Relaxed structures from a DFT study of these cases:
- a Si dangling bond (backed by two Ge and one Si) with added S near the interface of HfO2/SiO2 on Si0.75Ge0.25(001) strained to Si
- a Si dangling bond (backed by two Ge and one Si) near the interface of HfO2/SiO2 on Si0.75Ge0.25(001) strained to Si

They can include metastable forms and reference structures, such as a clean host or a free molecule. Learned potentials proposed many of the starting structures, and made any amorphous part.

A periodic cell (Ge22H3Hf33O130SSi100, charge +4, net moment 1 μB), relaxed in r2SCAN:
289
Lattice="10.8885 0 0 0 10.8885 0 1.0626 -0.3853 38.1647" pbc="T T T"
O 2.895 2.737 0.128
Si 9.494 9.267 0.132
Si 4.053 3.879 0.155
Si 2.041 7.085 0.215
O 8.332 8.135 0.214
Si 4.118 9.437 0.232
Si 1.692 1.657 0.265
Si 7.415 1.741 0.415
Si 7.168 7.028 0.369
Si 8.868 3.71 0.458
Si 0.274 8.157 1.468
Ge 2.887 0.046 1.571
Si 8.527 0.073 1.592
Si 5.666 2.81 1.61
Si 3.103 5.543 1.619
Ge 5.598 8.247 1.638
Ge 0.294 2.809 1.756
Ge 8.184 5.463 1.837
Si 4.31 1.405 2.937
Si 9.831 6.824 2.917
Si 1.508 9.558 2.949
Ge 1.665 4.286 3.049
Ge 7.042 9.661 2.954
Si 9.691 1.437 3.076
Si 4.33 6.869 3.092
Si 6.833 4.117 3.187
Ge 8.427 8.198 4.347
Si 0.248 0.081 4.386
Si 5.634 0.082 4.391
Ge 2.985 2.769 4.415
Si 8.322 2.793 4.447
Si 0.204 5.548 4.44
Si 2.9 8.254 4.372
Si 5.611 5.542 4.545
Si 9.748 9.617 5.721
Si 1.58 1.417 5.797
Si 6.984 1.412 5.762
Si 9.737 4.148 5.784
Si 4.266 4.165 5.83
Si 1.566 6.904 5.75
Si 7.044 6.882 5.818
Si 4.285 9.592 5.763
Ge 8.359 0.044 7.154
Si 2.961 0.086 7.165
Si 0.207 2.779 7.169
Ge 5.631 2.77 7.179
Ge 2.886 5.529 7.196
Si 8.409 5.525 7.177
Si 5.656 8.242 7.171
Ge 11.069 8.232 7.154
Si 9.736 1.415 8.529
Si 4.32 6.865 8.548
Ge 1.573 9.618 8.544
Si 4.285 1.417 8.585
Si 1.529 4.146 8.565
Ge 7.015 4.173 8.56
Si 9.721 6.869 8.58
Si 7.003 9.577 8.567
Si 11.03 0.042 9.937
Si 5.682 0.074 9.945
Si 2.943 2.836 9.919
Ge 8.363 2.736 9.987
Si 5.63 5.511 9.976
Si 11.086 5.509 9.952
Ge 2.958 8.216 9.975
Si 8.356 8.225 9.956
Si 1.551 1.432 11.141
Si 9.702 4.169 11.289
Si 1.556 6.85 11.332
Si 6.987 6.872 11.303
Si 4.374 9.593 11.291
Si 6.99 1.379 11.412
Si 4.303 4.149 11.374
Si 9.685 9.579 11.363
Ge 2.943 0.138 12.563
Ge 11.059 2.699 12.599
Si 2.967 5.574 12.721
Si 11.081 8.209 12.703
Si 8.321 0.002 12.819
Si 5.652 2.769 12.792
Ge 8.326 5.503 12.757
Ge 5.682 8.229 12.8
Ge 1.55 4.131 13.906
Si 1.635 9.608 13.889
Si 9.758 1.339 14.068
Si 4.282 1.363 14.102
Si 9.746 6.876 14.105
Si 6.974 4.124 14.191
Si 4.216 6.949 14.198
Ge 7.023 9.566 14.382
Si 2.616 2.545 15.286
Si 10.922 5.248 15.319
Si 0.528 0.185 15.355
Si 8.704 2.974 15.39
Si 3.236 8.797 15.411
Si 5.813 5.781 15.513
Si 5.049 10.47 15.466
O 1.537 1.406 15.717
Si 8.254 7.856 15.691
O 9.818 4.114 15.784
O 7.05 6.78 15.851
H 0.82 5.856 16.404
O 3.038 3.347 16.601
O 8.164 2.174 16.679
O 11.179 10.23 16.717
O 2.439 8.639 16.835
H 5.317 0.017 16.863
O 5.075 5.452 16.9
O 8.895 8.085 17.152
Si 1.255 9.355 17.741
O 6.455 3.572 17.954
O 10.014 5.899 18.127
Si 7.822 2.722 18.197
Si 2.567 3.391 18.175
O 1.04 3.982 18.223
Si 5.303 4.658 18.311
Si 9.769 7.476 18.419
O 11.201 8.232 18.393
O 9.204 3.471 18.625
O 2.667 1.892 18.72
O 3.814 4.227 18.807
Si 10.476 4.491 18.841
O 1.966 10.276 18.832
O 7.368 1.522 19.134
O 5.971 5.567 19.448
Si 2.067 0.764 19.714
O 8.967 7.709 19.805
O 0.563 1.277 20.042
O 6.654 10.056 20.119
Si 7.511 0.53 20.412
O 10.709 4.755 20.387
O 9.121 0.275 20.514
O 2.946 0.56 21.029
Si 6.395 5.182 20.983
Si 10.366 1.027 21.2
O 7.834 4.506 21.204
Si 9.18 7.984 21.41
Hf 5.987 8.801 21.485
O 5.281 4.146 21.574
O 6.398 6.659 21.663
O 10.374 8.939 21.691
O 7.085 1.18 21.81
O 3.245 5.733 21.802
O 10.012 2.412 22.034
Hf 9.698 4.449 22.02
O 4.141 8.205 22.009
O 9.305 6.572 22.246
O 7.853 8.584 22.227
O 2.857 3.114 22.307
Si 3.885 4.345 22.341
O 1.543 7.678 22.282
O 10.998 0.259 22.477
Si 3.005 7.163 22.509
O 5.362 10.277 22.731
Hf 3.157 1.015 22.962
O 11.29 4.801 23.292
Hf 0.685 9.21 23.262
O 2.569 9.935 23.428
Hf 7.57 6.637 23.511
Hf 6.573 0.828 23.704
O 4.904 1.95 23.746
O 1.577 1.79 23.868
O 3.833 4.582 23.995
O 6.465 4.995 23.962
Hf 10.423 1.513 24.109
O 8.855 4.843 24.093
O 8.399 1.967 24.154
O 3.337 7.188 24.185
O 5.866 7.605 24.189
Hf 1.84 3.806 24.318
Hf 4.419 9.175 24.281
O 11.459 7.801 24.795
Hf 10.427 6.009 24.887
O 8.735 7.436 24.948
O 10.632 10.576 24.876
O 6.207 10.123 25.041
Hf 5.027 5.902 25.129
O 3.701 0.318 25.194
Hf 7.494 3.586 25.162
O 10.989 3.056 25.398
O 1.374 5.453 25.617
O 6.576 1.645 25.706
Hf 4.536 2.184 25.878
O 2.705 2.986 26.041
O 5.579 3.991 26.074
Hf 2.145 7.292 26.15
O 3.704 8.749 26.177
O 6.698 6.239 26.464
O 3.751 6 26.657
O 8.596 9.74 26.669
O 9.782 5.956 26.761
Hf 8.288 7.559 26.935
Hf 10.511 10.395 26.925
Hf 6.811 10.605 26.905
O 1.442 0.753 27.002
O 1.263 9.089 27.009
Hf 3.006 10.451 27.041
O 7.985 3.72 27.058
O 9.913 1.429 27.167
Hf 0.921 2.691 27.287
O 4.674 0.859 27.501
O 6.5 8.766 27.699
Hf 6.494 4.882 28.03
O 1.917 6.86 28.213
O 9.96 7.902 28.175
O 7.253 1.09 28.341
O 10.373 3.873 28.366
Hf 8.86 2.454 28.514
O 2.227 3.745 28.47
O 4.888 3.621 28.588
Hf 3.356 5.434 28.625
O 8.01 6.127 28.702
Hf 9.942 5.818 28.882
O 5.204 6.342 28.994
O 2.752 9.673 28.996
O 10.604 10.297 29.016
Hf 0.821 8.477 29.106
Hf 5.58 1.838 29.328
O 0.898 1.829 29.514
Hf 5.77 8.274 29.519
O 7.277 3.425 29.55
O 5.389 10.421 29.783
O 3.718 1.461 30.057
Hf 2.338 2.921 30.341
O 11.047 6.902 30.274
O 9.241 1.824 30.429
O 2.874 5.08 30.526
O 7.377 8.149 30.522
Hf 3.59 10.311 30.636
Hf 10.879 0.447 30.72
O 9.519 4.593 30.941
O 4.4 8.413 31.026
O 0.923 9.324 31.024
O 5.854 2.426 31.391
Hf 7.911 3.188 31.514
O 1.937 0.817 31.758
O 1.051 3.64 31.834
Si 10.572 4.452 32.141
Si 7.706 8.374 32.081
O 3.504 3.349 32.204
O 7.068 4.871 32.228
Hf 11.155 7.816 32.236
O 9.879 0.049 32.44
O 2.39 7.17 32.406
O 9.167 7.832 32.386
O 7.439 9.927 32.442
Si 4.821 2.556 32.64
Hf 2.504 5.145 32.574
O 7.821 1.694 32.844
O 11.225 5.774 32.792
O 3.232 9.8 32.836
O 6.509 7.55 32.922
Si 8.399 0.207 33.049
Hf 4.07 7.914 33.048
Si 2.747 0.427 33.124
O 4.245 1.104 33.099
O 4.73 5.902 33.105
Si 6.378 5.895 33.225
O 9.781 3.562 33.297
O 5.417 3.293 33.987
O 11.239 8.646 34.074
O 1.925 0.71 34.462
O 2.426 5.15 34.573
O 7.219 5.767 34.648
O 8.239 -0.009 34.69
Si 9.98 3.355 34.914
O 3.44 7.602 34.958
O 11.48 2.771 35.311
O 9.307 7.373 35.432
O 8.796 2.426 35.509
O 3.465 2.501 35.55
Si 5.086 2.76 35.48
Si 2.48 6.43 35.534
Si 10.799 8.064 35.478
Si 1.953 1.865 35.584
O 9.634 4.794 35.597
Si 8.501 5.985 35.603
Si 7.762 1.175 35.652
O 6.16 1.533 35.672
O 11.878 6.958 35.966
O 5.443 3.772 36.748
O 10.794 9.182 36.731
O 1.935 1.079 37.043
O 2.964 5.866 37.02
O 7.842 5.985 37.124
O 8.022 0.675 37.197
H 5.824 9.642 37.202
O 4.051 7.961 37.989
S 11.847 3.852 38.091

A periodic cell (Ge22H3Hf33O130SSi100, charge +1, net moment 2 μB), relaxed in r2SCAN:
289
Lattice="10.8885 0 0 0 10.8885 0 1.0626 -0.3853 38.1647" pbc="T T T"
O 2.85 2.732 0.1
Si 4.032 3.855 0.204
O 8.313 8.132 0.169
Si 9.48 9.267 0.189
Si 1.577 1.741 0.304
Si 2.03 7.093 0.258
Si 4.078 9.462 0.311
Si 7.513 1.817 0.442
Si 7.196 6.984 0.399
Si 9.111 3.677 0.536
Si 0.25 8.132 1.485
Ge 2.806 0.089 1.589
Si 8.517 0.068 1.617
Si 5.682 2.79 1.601
Si 3.062 5.516 1.623
Ge 5.583 8.203 1.634
Ge 0.095 2.767 1.801
Ge 8.229 5.421 1.833
Si 4.297 1.398 2.945
Ge 1.576 4.236 3.009
Si 9.809 6.807 2.96
Si 1.501 9.521 2.974
Ge 7.022 9.632 2.963
Si 4.323 6.816 3.101
Si 9.722 1.296 3.193
Si 6.863 4.088 3.183
Si 5.61 0.053 4.383
Ge 2.94 2.757 4.384
Si 0.193 5.517 4.447
Si 2.9 8.207 4.375
Ge 8.405 8.18 4.36
Si 0.247 -0.036 4.477
Si 8.324 2.728 4.456
Si 5.613 5.492 4.544
Si 1.581 1.379 5.805
Si 6.964 1.373 5.772
Si 4.242 4.126 5.821
Si 9.726 4.108 5.789
Si 7.032 6.846 5.824
Si 1.558 6.863 5.764
Si 9.731 9.536 5.789
Si 4.276 9.557 5.768
Ge 8.343 0.011 7.165
Si 2.957 0.051 7.174
Si 0.201 2.742 7.171
Ge 5.604 2.73 7.172
Ge 2.883 5.495 7.197
Si 8.398 5.487 7.181
Si 5.648 8.207 7.175
Ge 11.061 8.16 7.189
Si 9.727 1.382 8.537
Si 4.279 1.379 8.598
Si 1.525 4.111 8.569
Ge 6.994 4.134 8.554
Si 4.309 6.834 8.556
Si 9.711 6.81 8.61
Si 6.994 9.541 8.578
Ge 1.563 9.579 8.551
Si 11.026 0.01 9.931
Si 2.936 2.8 9.921
Si 5.677 0.038 9.952
Ge 8.351 2.71 9.975
Si 5.622 5.479 9.967
Si 11.08 5.457 9.97
Ge 2.953 8.186 9.977
Si 8.349 8.191 9.963
Si 1.542 1.402 11.147
Si 9.69 4.125 11.304
Si 1.55 6.815 11.34
Si 6.975 6.837 11.307
Si 4.364 9.569 11.303
Si 6.989 1.35 11.413
Si 4.297 4.12 11.373
Si 9.682 9.551 11.367
Ge 2.943 0.112 12.537
Ge 11.048 2.664 12.575
Si 2.964 5.541 12.722
Ge 8.318 5.478 12.728
Si 11.082 8.185 12.701
Si 8.323 -0.019 12.818
Si 5.649 2.739 12.784
Ge 5.673 8.199 12.777
Ge 1.551 4.083 13.904
Si 1.631 9.597 13.893
Si 4.276 1.337 14.095
Si 9.756 1.32 14.082
Si 9.733 6.853 14.097
Si 6.969 4.104 14.187
Si 4.221 6.918 14.202
Ge 7.023 9.531 14.373
Si 0.532 0.175 15.328
Si 2.626 2.51 15.258
Si 10.909 5.218 15.264
Si 8.699 2.965 15.351
Si 3.241 8.773 15.379
Si 5.042 10.427 15.428
Si 5.821 5.761 15.477
O 1.552 1.38 15.748
Si 8.244 7.835 15.654
O 9.807 4.101 15.805
O 7.05 6.754 15.89
H 0.795 5.828 16.363
O 3.056 3.312 16.592
O 8.167 2.181 16.675
O 11.176 10.238 16.721
H 5.287 -0.027 16.832
O 2.454 8.64 16.836
O 5.091 5.421 16.887
O 8.892 8.074 17.138
Si 1.261 9.356 17.707
O 6.466 3.558 18.021
Si 2.583 3.378 18.145
Si 7.843 2.715 18.178
O 1.057 3.97 18.235
O 10.022 5.9 18.156
Si 5.305 4.653 18.292
Si 9.775 7.486 18.385
O 11.207 8.239 18.393
O 2.678 1.892 18.742
O 9.216 3.462 18.653
O 3.819 4.216 18.807
Si 10.492 4.484 18.824
O 1.957 10.262 18.843
O 7.416 1.507 19.131
O 5.952 5.574 19.451
Si 2.063 0.754 19.699
O 8.986 7.726 19.8
O 0.561 1.275 20.05
O 6.659 10.064 20.137
Si 7.521 0.54 20.415
O 10.723 4.737 20.387
O 9.122 0.261 20.573
O 2.93 0.562 21.037
Si 6.39 5.186 20.97
Si 10.378 1.029 21.212
O 7.832 4.522 21.224
Si 9.191 7.988 21.396
Hf 5.994 8.799 21.481
O 5.283 4.152 21.586
O 6.39 6.66 21.666
O 10.371 8.947 21.727
O 7.076 1.201 21.808
O 3.249 5.747 21.814
Hf 9.71 4.457 22
O 4.143 8.22 22.024
O 10.022 2.413 22.053
O 9.317 6.576 22.242
O 7.857 8.576 22.222
O 2.855 3.129 22.318
Si 3.887 4.356 22.345
O 1.545 7.687 22.302
O 11.024 0.271 22.492
Si 3.01 7.176 22.521
O 5.376 10.279 22.735
Hf 3.153 1.024 22.954
O 11.292 4.807 23.299
Hf 0.689 9.224 23.278
O 2.578 9.944 23.443
Hf 7.579 6.637 23.498
Hf 6.576 0.841 23.699
O 4.905 1.956 23.745
O 1.586 1.802 23.883
O 3.837 4.593 24.001
O 6.468 5.003 23.965
Hf 10.431 1.527 24.117
O 8.859 4.856 24.103
O 8.405 1.974 24.16
O 3.345 7.2 24.196
O 5.875 7.613 24.19
Hf 1.844 3.817 24.326
Hf 4.431 9.187 24.285
O 11.463 7.817 24.812
Hf 10.431 6.023 24.889
O 8.736 7.448 24.942
O 10.634 10.589 24.888
O 6.218 10.137 25.046
Hf 5.035 5.915 25.132
O 3.713 0.328 25.206
Hf 7.5 3.598 25.163
O 10.998 3.065 25.409
O 1.38 5.469 25.62
O 6.581 1.66 25.705
Hf 4.542 2.192 25.881
O 2.715 3 26.05
O 5.587 4.003 26.075
Hf 2.154 7.305 26.164
O 3.713 8.762 26.185
O 6.704 6.257 26.463
O 3.759 6.012 26.659
O 8.601 9.76 26.675
O 9.79 5.982 26.761
Hf 6.816 -0.258 26.911
Hf 8.298 7.576 26.934
Hf 10.519 10.409 26.942
O 1.451 0.765 26.998
O 1.275 9.106 27.02
O 7.996 3.742 27.055
Hf 3.014 10.463 27.055
O 9.922 1.443 27.18
Hf 0.934 2.704 27.305
O 4.689 0.873 27.504
O 6.499 8.792 27.695
Hf 6.508 4.9 28.033
O 1.941 6.888 28.225
O 9.97 7.93 28.176
O 7.267 1.119 28.342
O 10.388 3.9 28.353
Hf 8.876 2.482 28.528
O 2.239 3.771 28.472
O 4.903 3.644 28.586
Hf 3.374 5.454 28.641
O 8.017 6.159 28.693
Hf 9.949 5.84 28.901
O 5.224 6.363 28.992
O 2.756 9.713 29.015
O 10.614 10.321 29.025
Hf 0.827 8.498 29.128
Hf 5.599 1.87 29.347
O 0.916 1.848 29.499
Hf 5.781 8.298 29.523
O 7.292 3.453 29.551
O 5.418 10.459 29.794
O 3.732 1.49 30.046
O 11.064 6.919 30.269
O 9.269 1.865 30.428
Hf 2.35 2.945 30.35
O 2.911 5.087 30.532
O 7.392 8.174 30.513
Hf 10.893 0.472 30.739
Hf 3.619 10.347 30.651
O 9.524 4.657 30.875
O 4.402 8.437 31.002
O 0.901 9.345 31.039
O 5.841 2.498 31.387
Hf 7.92 3.219 31.541
O 1.941 0.843 31.754
O 1.039 3.673 31.794
Si 10.559 4.488 32.093
Si 7.711 8.382 32.081
O 3.482 3.355 32.229
O 7.081 4.904 32.236
Hf 11.162 7.845 32.282
O 9.869 0.077 32.434
O 2.39 7.186 32.39
O 9.17 7.828 32.371
O 7.449 9.93 32.446
Hf 2.494 5.161 32.599
Si 4.82 2.582 32.659
O 7.784 1.683 32.785
O 11.218 5.789 32.779
O 3.228 9.814 32.805
O 6.5 7.568 32.9
O 4.263 1.097 33.037
Si 8.39 0.222 33.062
Si 2.754 0.443 33.129
O 4.731 5.918 33.091
Hf 4.072 7.927 33.052
O 9.721 3.565 33.181
Si 6.378 5.917 33.242
O 5.416 3.298 34.004
O 11.213 8.684 34.088
O 1.953 0.705 34.469
O 2.445 5.205 34.566
O 8.229 0.029 34.69
O 7.198 5.822 34.659
Si 9.951 3.373 34.832
O 3.442 7.647 34.923
O 11.448 2.745 35.124
O 8.739 2.482 35.401
O 9.643 4.847 35.42
O 9.3 7.411 35.419
O 3.446 2.519 35.496
Si 5.072 2.765 35.516
Si 10.787 8.105 35.518
Si 1.924 1.897 35.581
Si 8.51 6.01 35.606
Si 2.497 6.476 35.557
Si 7.762 1.209 35.682
O 6.149 1.529 35.665
O 11.887 6.991 35.927
O 5.424 3.76 36.773
O 10.798 9.194 36.767
O 1.876 1.137 37.029
O 3.027 5.938 37
O 7.902 5.938 37.123
O 8.097 0.757 37.199
H 5.796 9.664 37.28
S 11.809 4.101 37.726
O 4.014 7.994 38.023

A periodic cell (Ge22H3Hf33O130SSi100, net moment 1 μB), relaxed in r2SCAN:
289
Lattice="10.8885 0 0 0 10.8885 0 1.0626 -0.3853 38.1647" pbc="T T T"
O 2.916 2.652 0.125
Si 4.076 3.801 0.219
O 8.383 8.077 0.18
Si 9.514 9.25 0.206
Si 1.642 1.649 0.306
Si 2.092 7.061 0.263
Si 4.202 9.377 0.337
Si 7.611 1.812 0.389
Si 9.416 3.513 0.402
Si 7.293 6.901 0.4
Si 0.322 8.118 1.48
Ge 2.916 0.017 1.599
Si 8.546 0.037 1.619
Si 5.78 2.753 1.579
Si 3.089 5.449 1.624
Ge 8.453 5.285 1.695
Ge 5.68 8.099 1.678
Ge 0.149 2.596 1.87
Si 4.396 1.354 2.933
Si 9.895 6.745 2.928
Ge 1.612 4.141 2.994
Si 1.591 9.468 2.985
Ge 7.088 9.574 2.973
Si 7.02 4.042 3.113
Si 4.377 6.727 3.108
Si 9.79 1.185 3.239
Ge 8.486 8.113 4.348
Si 5.677 -0.003 4.391
Ge 3.017 2.697 4.375
Si 0.257 5.452 4.439
Si 2.971 8.135 4.384
Si 8.399 2.656 4.454
Si 5.73 5.414 4.5
Si 0.322 10.758 4.506
Si 1.651 1.319 5.801
Si 7.032 1.314 5.778
Si 9.79 4.047 5.787
Si 4.342 4.06 5.795
Si 1.625 6.79 5.765
Si 7.103 6.787 5.813
Si 9.811 9.446 5.807
Si 4.34 9.499 5.772
Ge 8.419 -0.054 7.157
Si 3.018 -0.009 7.177
Si 0.272 2.686 7.167
Ge 5.668 2.663 7.173
Ge 2.974 5.428 7.176
Si 8.46 5.426 7.179
Ge 0.242 8.075 7.205
Si 5.718 8.148 7.17
Si 9.795 1.326 8.536
Si 4.338 1.321 8.603
Si 1.601 4.056 8.56
Ge 7.052 4.077 8.553
Si 9.77 6.741 8.621
Si 4.374 6.779 8.555
Ge 1.623 9.518 8.556
Si 7.061 9.487 8.576
Si 5.739 -0.019 9.949
Si 11.089 -0.044 9.929
Si 2.995 2.745 9.923
Ge 8.411 2.655 9.965
Si 5.682 5.424 9.963
Si 11.146 5.393 9.968
Ge 3.015 8.131 9.974
Si 8.409 8.135 9.963
Si 1.598 1.35 11.155
Si 9.748 4.066 11.305
Si 1.607 6.762 11.339
Si 7.03 6.785 11.308
Si 4.419 9.521 11.305
Si 7.046 1.3 11.41
Si 4.355 4.07 11.375
Si 9.741 9.5 11.369
Ge 3.004 0.064 12.537
Ge 11.096 2.611 12.572
Ge 8.377 5.429 12.717
Si 3.017 5.491 12.721
Si 11.14 8.134 12.699
Si 8.377 -0.067 12.815
Si 5.705 2.689 12.783
Ge 5.722 8.148 12.768
Ge 1.598 4.035 13.902
Si 1.681 9.554 13.896
Si 4.327 1.297 14.105
Si 9.798 1.278 14.089
Si 9.781 6.809 14.099
Si 7.018 4.065 14.185
Si 4.267 6.879 14.202
Ge 7.068 9.484 14.364
Si 0.575 0.134 15.318
Si 2.67 2.469 15.257
Si 10.955 5.172 15.259
Si 8.741 2.928 15.35
Si 3.287 8.737 15.386
Si 5.092 10.38 15.427
Si 5.864 5.726 15.468
Si 8.284 7.797 15.643
O 1.604 1.331 15.751
O 9.854 4.058 15.815
O 7.098 6.708 15.901
H 0.838 5.78 16.363
O 3.069 3.28 16.601
O 8.197 2.16 16.685
O 11.21 10.205 16.718
H 5.344 -0.082 16.833
O 5.112 5.398 16.875
O 2.502 8.625 16.854
O 8.925 8.061 17.131
Si 1.295 9.334 17.709
O 6.49 3.554 18.021
Si 2.595 3.36 18.148
Si 7.862 2.705 18.177
O 10.036 5.888 18.161
O 1.073 3.961 18.257
Si 5.32 4.641 18.284
Si 9.8 7.477 18.381
O 11.24 8.215 18.396
O 9.231 3.45 18.669
O 2.676 1.881 18.763
O 3.836 4.198 18.803
Si 10.505 4.476 18.832
O 1.963 10.25 18.86
O 7.418 1.505 19.136
O 5.95 5.568 19.448
Si 2.05 0.744 19.712
O 9.008 7.733 19.796
O 11.431 1.261 20.054
O 6.632 10.079 20.156
Si 7.501 0.551 20.429
O 10.717 4.739 20.398
O 9.099 0.268 20.605
Si 6.366 5.2 20.976
O 2.904 0.569 21.062
Si 10.363 1.04 21.225
O 7.808 4.539 21.245
Si 9.18 8.004 21.393
Hf 5.962 8.819 21.501
O 5.253 4.176 21.599
O 6.36 6.678 21.663
O 10.347 8.972 21.745
O 7.045 1.223 21.815
O 3.218 5.772 21.828
Hf 9.691 4.475 22.006
O 4.104 8.245 22.006
O 10.005 2.43 22.057
O 9.302 6.594 22.244
O 7.838 8.585 22.212
O 2.826 3.153 22.33
O 1.513 7.707 22.325
Si 3.857 4.381 22.358
O 11.012 0.295 22.51
Si 2.982 7.205 22.529
O 5.346 10.305 22.751
Hf 3.122 1.051 22.973
O 11.263 4.83 23.312
Hf 0.662 9.251 23.298
Hf 7.556 6.663 23.495
O 2.553 9.967 23.465
Hf 6.544 0.873 23.709
O 4.874 1.987 23.754
O 1.557 1.832 23.902
O 3.805 4.621 24.014
O 6.438 5.039 23.974
Hf 10.402 1.555 24.132
O 8.829 4.886 24.11
O 8.375 2.005 24.166
O 3.323 7.236 24.205
O 5.848 7.653 24.175
Hf 1.813 3.847 24.346
Hf 4.402 9.225 24.31
O 11.431 7.852 24.833
Hf 10.398 6.057 24.898
O 8.699 7.481 24.944
O 10.598 10.619 24.903
Hf 5.004 5.955 25.138
O 6.187 10.175 25.06
O 3.683 0.364 25.222
Hf 7.468 3.633 25.171
O 10.963 3.093 25.422
O 1.347 5.504 25.631
O 6.549 1.699 25.714
Hf 4.507 2.23 25.896
O 2.681 3.034 26.068
O 5.554 4.043 26.079
Hf 2.123 7.339 26.184
O 3.68 8.799 26.206
O 6.656 6.312 26.47
O 3.726 6.046 26.666
O 8.562 9.796 26.686
O 9.752 6.025 26.764
Hf 6.785 -0.208 26.927
Hf 8.261 7.617 26.943
O 1.413 0.798 27.006
O 1.248 9.146 27.039
Hf 10.48 10.442 26.964
O 7.957 3.791 27.06
Hf 2.976 10.501 27.083
O 9.875 1.476 27.198
Hf 0.893 2.737 27.329
O 4.652 0.917 27.518
O 6.442 8.856 27.717
Hf 6.466 4.949 28.041
O 1.914 6.93 28.238
O 9.939 7.979 28.174
O 10.347 3.943 28.35
O 7.222 1.165 28.361
Hf 8.833 2.528 28.545
O 2.19 3.815 28.485
O 4.857 3.7 28.587
Hf 3.342 5.486 28.658
O 7.981 6.21 28.685
Hf 9.912 5.883 28.909
O 5.181 6.421 29.003
O 2.723 9.775 29.048
O 10.577 10.363 29.04
Hf 11.685 8.544 29.146
Hf 5.545 1.914 29.368
O 0.868 1.889 29.498
Hf 5.699 8.367 29.539
O 7.241 3.502 29.552
O 5.364 10.539 29.843
O 3.667 1.551 30.05
O 11.025 6.967 30.272
O 9.231 1.926 30.437
Hf 2.286 2.994 30.369
O 2.868 5.127 30.543
O 7.316 8.2 30.509
Hf 3.558 10.427 30.712
Hf 10.846 0.518 30.76
O 9.458 4.738 30.831
O 4.335 8.512 31.032
O 11.741 9.392 31.054
O 5.765 2.579 31.389
Hf 7.851 3.276 31.554
O 1.868 0.898 31.789
O 0.954 3.733 31.78
Si 10.474 4.551 32.065
Si 7.638 8.415 32.078
O 7.007 4.96 32.244
O 3.403 3.398 32.258
Hf 11.096 7.895 32.298
O 9.791 0.096 32.419
O 2.317 7.23 32.395
O 9.102 7.872 32.362
O 7.369 9.963 32.426
Hf 2.415 5.205 32.612
O 7.699 1.704 32.741
Si 4.75 2.625 32.673
O 11.135 5.836 32.777
O 6.427 7.615 32.902
O 3.129 9.869 32.855
Si 8.31 0.253 33.044
O 4.205 1.121 32.988
O 9.577 3.621 33.1
O 4.653 5.969 33.103
Hf 3.986 7.984 33.076
Si 2.673 0.515 33.195
Si 6.299 5.967 33.254
O 5.362 3.307 34.023
O 11.156 8.711 34.104
O 1.942 0.832 34.546
O 2.371 5.25 34.566
O 8.151 0.066 34.666
O 7.111 5.887 34.674
Si 9.817 3.382 34.764
O 11.256 2.644 34.939
O 3.364 7.689 34.938
O 8.557 2.557 35.337
O 9.562 4.878 35.327
O 9.244 7.444 35.421
O 3.383 2.607 35.541
Si 5.002 2.778 35.542
Si 10.734 8.13 35.536
Si 8.453 6.039 35.588
Si 2.435 6.505 35.576
Si 7.674 1.233 35.674
O 6.053 1.507 35.685
Si 1.804 2.045 35.716
O 11.829 7.015 35.953
O 5.43 3.756 36.793
O 10.766 9.217 36.781
O 1.936 1.023 37.048
O 3.02 5.962 36.987
O 7.897 5.936 37.12
O 8.105 0.775 37.164
S 1.073 3.872 37.286
H 5.934 9.578 37.313
O 4.135 7.92 38.04
